Relaxed structures: Fm-3m CaS(100) on Fd-3m ZnAl2O4(100)

2 cells of CaS(100) on 1 of ZnAl2O4(100), with [010] along [011]; the film is strained by +0.3% and +0.3% in the plane and +0.1% along its normal. The learned potential PET-MAD placed the film on the substrate, for up to three pairs of terminations. DFT then relaxed up to 6 Å on each side of the interface, with the rest of the substrate held and the rest of the film rigid, and the same atoms of each slab alone.

The interface (18 Al, 14 Ca, 36 O, 14 S and 9 Zn atoms), relaxed in r2SCAN+rVV10:
91
Lattice="5.7 0 0 0 5.7 0 0 0 51.2" pbc="T T F"
O 1.222 3.282 6.742
O 4.199 5.044 7.233
Al 5.586 4.091 7.322
Zn 2.373 2.898 8.129
O 5.65 1.139 9.036
Al 4.188 5.674 8.956
O 0.074 4.367 9.097
O 2.756 1.27 9.162
O 2.735 4.435 9.323
Al 1.321 0.015 9.382
Zn 5.686 2.701 10.164
O 4.08 0.008 11.026
O 1.575 0.033 11.17
Al 2.866 1.433 11.188
Al 2.852 4.278 11.188
O 1.579 2.838 11.296
O 4.114 2.848 11.288
Zn 5.621 0 12.202
O 2.85 1.587 13.087
O 2.85 4.113 13.087
Al 1.425 2.85 13.201
Al 4.275 2.85 13.201
O 0 1.587 13.316
O 0 4.113 13.316
Zn 2.85 0 14.209
O 1.263 2.85 15.102
O 4.437 2.85 15.102
Al 0 1.425 15.216
Al 0 4.275 15.216
O 1.263 0 15.331
O 4.437 0 15.331
Zn 2.85 2.85 16.224
O 0 1.263 17.117
O 0 4.437 17.117
Al 1.425 0 17.232
Al 4.275 0 17.232
O 2.85 1.263 17.346
O 2.85 4.437 17.346
Zn 0 2.85 18.239
O 1.587 0 19.133
O 4.113 0 19.133
Al 2.85 1.425 19.247
Al 2.85 4.275 19.247
O 1.587 2.85 19.362
O 4.113 2.85 19.362
Zn 5.698 5.623 20.244
O 2.858 1.573 21.158
O 2.851 4.118 21.169
O 5.684 1.58 21.271
Al 1.434 2.846 21.258
Al 4.269 2.865 21.255
O 0.011 4.076 21.417
Zn 2.916 5.688 22.345
Al 5.657 1.315 23.052
O 1.275 2.735 23.138
O 4.442 2.763 23.241
O 4.543 5.64 23.335
O 1.254 0.063 23.442
Al 0.004 4.203 23.428
Zn 2.825 2.444 24.301
O 0.537 4.138 25.196
Al 1.435 5.63 25.28
O 2.81 0.949 25.408
S 0.451 0.76 27.31
Ca 0.331 3.578 27.333
S 3.208 3.722 27.341
Ca 3.372 0.88 27.494
Ca 0.444 0.779 30.243
S 0.404 3.632 30.218
Ca 3.252 3.666 30.194
S 3.286 0.814 30.275
S 0.421 0.797 33.065
Ca 3.271 0.797 33.065
Ca 0.421 3.647 33.065
S 3.271 3.647 33.065
Ca 0.421 0.797 35.911
S 3.271 0.797 35.911
S 0.421 3.647 35.911
Ca 3.271 3.647 35.911
S 0.421 0.797 38.758
Ca 3.271 0.797 38.758
Ca 0.421 3.647 38.758
S 3.271 3.647 38.758
Ca 0.425 0.798 41.613
S 3.273 0.798 41.578
S 0.423 3.648 41.578
Ca 3.275 3.648 41.613
S 0.426 0.798 44.45
Ca 3.276 0.796 44.367
Ca 0.426 3.646 44.367
S 3.276 3.648 44.45

The strained slab of Fm-3m CaS(100) alone (14 Ca and 14 S atoms), relaxed in r2SCAN+rVV10:
28
Lattice="5.7 0 0 0 5.7 0 0 0 30.24" pbc="T T F"
S 0.434 0.787 6.58
S 3.284 3.637 6.58
Ca 3.284 0.786 6.674
Ca 0.434 3.636 6.674
Ca 0.433 0.787 9.426
S 3.283 0.787 9.448
S 0.433 3.637 9.448
Ca 3.283 3.637 9.426
S 0.432 0.787 12.274
Ca 3.282 0.787 12.274
Ca 0.432 3.637 12.274
S 3.282 3.637 12.274
Ca 0.432 0.787 15.12
S 3.282 0.787 15.12
S 0.432 3.637 15.12
Ca 3.282 3.637 15.12
S 0.432 0.787 17.966
Ca 3.282 0.787 17.966
Ca 0.432 3.637 17.966
S 3.282 3.637 17.966
Ca 0.436 0.788 20.821
S 3.284 0.788 20.786
S 0.434 3.638 20.786
Ca 3.286 3.638 20.821
Ca 3.287 0.786 23.576
Ca 0.437 3.636 23.576
S 0.436 0.788 23.658
S 3.286 3.638 23.658

The interface (18 Al, 14 Ca, 36 O, 14 S and 9 Zn atoms), relaxed in r2SCAN+rVV10:
91
Lattice="5.7 0 0 0 5.7 0 0 0 51.2" pbc="T T F"
O 1.256 3.025 6.769
O 4.095 4.468 7.279
Al 5.627 3.745 7.445
Zn 2.728 3.066 7.91
O 5.605 1.133 8.947
Al 4.187 5.597 9.007
O 2.794 1.261 9.091
O 0.087 4.39 9.103
Al 1.339 0.062 9.318
O 2.712 4.457 9.335
Zn 5.699 2.673 10.154
O 4.083 0.008 11.011
O 1.557 0.072 11.121
Al 2.865 1.448 11.136
Al 2.824 4.289 11.173
O 1.567 2.847 11.281
O 4.112 2.855 11.262
Zn 5.629 0.003 12.182
O 2.85 1.587 13.063
O 2.85 4.113 13.063
Al 1.425 2.85 13.177
Al 4.275 2.85 13.177
O 0 1.587 13.292
O 0 4.113 13.292
Zn 2.85 0 14.185
O 1.263 2.85 15.078
O 4.437 2.85 15.078
Al 0 1.425 15.192
Al 0 4.275 15.192
O 1.263 0 15.307
O 4.437 0 15.307
Zn 2.85 2.85 16.2
O 0 1.263 17.093
O 0 4.437 17.093
Al 1.425 0 17.208
Al 4.275 0 17.208
O 2.85 1.263 17.322
O 2.85 4.437 17.322
Zn 0 2.85 18.215
O 1.587 0 19.108
O 4.113 0 19.108
Al 2.85 1.425 19.223
Al 2.85 4.275 19.223
O 1.587 2.85 19.338
O 4.113 2.85 19.338
Zn 5.698 0.078 20.221
O 2.852 1.583 21.145
O 2.858 4.128 21.134
Al 4.269 2.835 21.231
Al 1.434 2.855 21.234
O 5.685 4.121 21.247
O 0.011 1.625 21.393
Zn 2.917 0.013 22.321
Al 5.657 4.385 23.028
O 1.275 2.966 23.114
O 4.442 2.938 23.217
O 4.544 0.061 23.311
Al 0.005 1.498 23.404
O 1.254 5.638 23.417
Zn 2.825 3.255 24.278
O 0.539 1.563 25.172
Al 1.436 0.071 25.255
O 2.811 4.752 25.382
S 3.212 1.982 27.315
Ca 0.335 2.125 27.308
S 0.454 4.943 27.286
Ca 3.376 4.824 27.468
Ca 3.257 2.039 30.169
S 0.409 2.073 30.193
Ca 0.448 4.926 30.218
S 3.291 4.891 30.249
Ca 0.426 2.057 33.04
S 3.276 2.057 33.04
S 0.426 4.907 33.04
Ca 3.276 4.907 33.04
S 0.426 2.057 35.886
Ca 3.276 2.057 35.886
Ca 0.426 4.907 35.886
S 3.276 4.907 35.886
Ca 0.426 2.057 38.733
S 3.276 2.057 38.733
S 0.426 4.907 38.733
Ca 3.276 4.907 38.733
S 0.428 2.058 41.553
Ca 3.28 2.058 41.587
Ca 0.43 4.908 41.587
S 3.278 4.908 41.553
Ca 0.431 2.056 44.342
Ca 3.281 4.906 44.342
S 3.28 2.058 44.424
S 0.43 4.908 44.424
